Relaxed structures: Ni(111) on ZrO2-ended BaZrO3(001) (cubic perovskite structure)

The metal film is strained to fit the substrate, and the learned potential PET-MAD placed it. DFT then relaxed the substrate's upper half and the film's two nearest planes, with the rest of the film rigid.

The substrate's slab alone (6 Ba, 18 O and 6 Zr atoms), relaxed in r2SCAN+rVV10:
30
Lattice="4.1933 0 0 0 12.5798 0 0 0 25.5098" pbc="T T F"
O 2.098 2.1 5.5
O 2.098 6.293 5.5
O 2.098 10.487 5.5
Ba 4.192 4.19 5.616
Ba 4.192 8.383 5.616
Ba 4.192 12.576 5.616
O 2.097 0 7.541
O 0 2.097 7.541
Zr 2.097 2.097 7.541
O 2.097 4.193 7.541
O 0 6.29 7.541
Zr 2.097 6.29 7.541
O 2.097 8.387 7.541
O 0 10.483 7.541
Zr 2.097 10.483 7.541
O 2.096 2.096 9.697
O 2.096 6.289 9.697
O 2.096 10.482 9.697
Ba 0 -0.001 9.779
Ba 0 4.193 9.779
Ba 0 8.386 9.779
Zr 2.096 2.095 11.671
O 4.192 2.095 11.703
O 2.095 4.192 11.703
Zr 2.096 6.288 11.671
O 4.192 6.288 11.703
O 2.095 8.385 11.703
Zr 2.096 10.482 11.671
O 4.192 10.482 11.703
O 2.095 12.578 11.703

The strained film alone (40 Ni atoms), relaxed in r2SCAN+rVV10:
40
Lattice="4.1933 0 0 0 12.5798 0 0 0 25.5098" pbc="T T F"
Ni 0.58 0.036 13.875
Ni 2.676 1.294 13.875
Ni 0.58 2.552 13.875
Ni 2.676 3.81 13.875
Ni 0.58 5.068 13.875
Ni 2.676 6.326 13.875
Ni 0.58 7.584 13.875
Ni 2.676 8.842 13.875
Ni 0.58 10.1 13.875
Ni 2.676 11.357 13.875
Ni 2.003 0.035 15.847
Ni 4.099 1.293 15.847
Ni 2.003 2.551 15.847
Ni 4.099 3.809 15.847
Ni 2.003 5.067 15.847
Ni 4.099 6.325 15.847
Ni 2.003 7.583 15.847
Ni 4.099 8.841 15.847
Ni 2.003 10.099 15.847
Ni 4.099 11.357 15.847
Ni 3.421 0.034 17.828
Ni 1.324 1.292 17.828
Ni 3.421 2.55 17.828
Ni 1.324 3.808 17.828
Ni 3.421 5.066 17.828
Ni 1.324 6.324 17.828
Ni 3.421 7.582 17.828
Ni 1.324 8.84 17.828
Ni 3.421 10.098 17.828
Ni 1.324 11.356 17.828
Ni 0.626 0.035 19.829
Ni 2.722 1.292 19.829
Ni 0.626 2.55 19.829
Ni 2.722 3.808 19.829
Ni 0.626 5.066 19.829
Ni 2.722 6.324 19.829
Ni 0.626 7.582 19.829
Ni 2.722 8.84 19.829
Ni 0.626 10.098 19.829
Ni 2.722 11.356 19.829
